Relaxed surfaces of Zr (P6/mmm)

Miller indices refer to the conventional cell with roughly a = 5.0 Å, c = 3.1 Å. A slab's termination, or an adsorbate's site, needn't be the most stable one. Unless it was free, the lattice is the bulk crystal's, which may come from another functional.

A (0001) slab (Zr15), relaxed in r2SCAN with the first 6 atoms held:
15
Lattice="5.039 0 0 -2.5195 4.3639 0 0 0 29.207" pbc="T T F"
Zr 2.519 1.455 12.236
Zr 0 2.909 12.236
Zr 0 0 13.814
Zr 2.519 1.455 15.393
Zr 0 2.909 15.393
Zr 0 0 16.971
Zr 0 0 7.669
Zr 2.519 1.455 9.073
Zr 0 2.909 9.073
Zr 0 0 10.64
Zr 2.519 1.455 18.505
Zr 0 2.909 18.505
Zr 0 0 20.176
Zr 2.519 1.455 21.52
Zr 0 2.909 21.52

A (10-10) slab (Zr12), relaxed in r2SCAN with the first 6 atoms held:
12
Lattice="3.1571 0 0 0 5.039 0 0 0 31.001" pbc="T T F"
Zr 0 2.519 11.864
Zr 1.579 0 13.319
Zr 1.579 2.519 14.773
Zr 0 0 16.228
Zr 1.579 2.519 17.682
Zr 1.579 0 19.137
Zr 0 0 7.719
Zr 1.579 2.519 8.856
Zr 1.579 0 10.393
Zr 0 2.519 20.692
Zr 1.579 0 22.062
Zr 1.579 2.519 23.36

A (10-12) slab (Zr60), relaxed in r2SCAN:
60
Lattice="5.039 0 0 0 18.5625 0 0 0 29.8443" pbc="T T F"
Zr 0 0.158 7.736
Zr 0 3.267 8.047
Zr 0 12.653 8.257
Zr 2.519 1.979 8.566
Zr 2.519 11.452 8.616
Zr 2.519 14.508 9.033
Zr 2.519 5.17 9.095
Zr 2.519 8.463 9.475
Zr 2.519 17.794 9.514
Zr 0 16.396 9.937
Zr 0 7.082 9.984
Zr 0 10.344 10.392
Zr 0 1.104 10.497
Zr 0 4.349 10.982
Zr 0 13.659 11.045
Zr 2.519 2.993 11.516
Zr 2.519 12.308 11.498
Zr 2.519 6.284 11.908
Zr 2.519 15.576 11.931
Zr 2.519 9.532 12.413
Zr 2.519 0.258 12.488
Zr 0 8.161 12.932
Zr 0 17.444 12.958
Zr 0 11.406 13.439
Zr 0 2.155 13.457
Zr 0 5.432 13.926
Zr 0 14.724 13.944
Zr 2.519 4.062 14.429
Zr 2.519 13.343 14.434
Zr 2.519 7.325 14.907
Zr 2.519 16.608 14.937
Zr 2.519 1.308 15.416
Zr 2.519 10.589 15.411
Zr 0 9.209 15.9
Zr 0 18.5 15.919
Zr 0 3.214 16.387
Zr 0 12.527 16.405
Zr 0 6.488 16.886
Zr 0 15.772 16.913
Zr 2.519 5.112 17.356
Zr 2.519 14.4 17.431
Zr 2.519 8.356 17.913
Zr 2.519 17.648 17.936
Zr 2.519 2.377 18.329
Zr 2.519 11.624 18.346
Zr 0 10.273 18.799
Zr 0 1.02 18.863
Zr 0 4.265 19.347
Zr 0 13.589 19.452
Zr 0 7.536 19.907
Zr 0 16.851 19.86
Zr 2.519 6.138 20.33
Zr 2.519 15.469 20.37
Zr 2.519 0.2 20.749
Zr 2.519 9.424 20.812
Zr 2.519 12.48 21.228
Zr 2.519 3.391 21.278
Zr 0 11.279 21.587
Zr 0 2.103 21.797
Zr 0 5.212 22.108

A (21-30) slab (Zr27), relaxed in r2SCAN:
27
Lattice="3.1571 0 0 0 13.3319 0 0 0 29.2948" pbc="T T F"
Zr 1.579 12.545 7.66
Zr 0 9.736 8.292
Zr 1.579 6.736 8.589
Zr 1.579 3.758 9.081
Zr 0 0.963 9.717
Zr 1.579 11.483 10.345
Zr 1.579 8.58 10.778
Zr 0 5.663 11.138
Zr 1.579 2.825 11.85
Zr 1.579 0.005 12.534
Zr 0 10.484 13.113
Zr 1.579 7.611 13.517
Zr 1.579 4.779 14.022
Zr 0 1.905 14.647
Zr 1.579 12.362 15.273
Zr 1.579 9.531 15.778
Zr 0 6.657 16.182
Zr 1.579 3.804 16.76
Zr 1.579 0.984 17.445
Zr 0 11.478 18.157
Zr 1.579 8.561 18.516
Zr 1.579 5.658 18.949
Zr 0 2.846 19.577
Zr 1.579 0.051 20.214
Zr 1.579 10.405 20.706
Zr 0 7.406 21.003
Zr 1.579 4.596 21.635
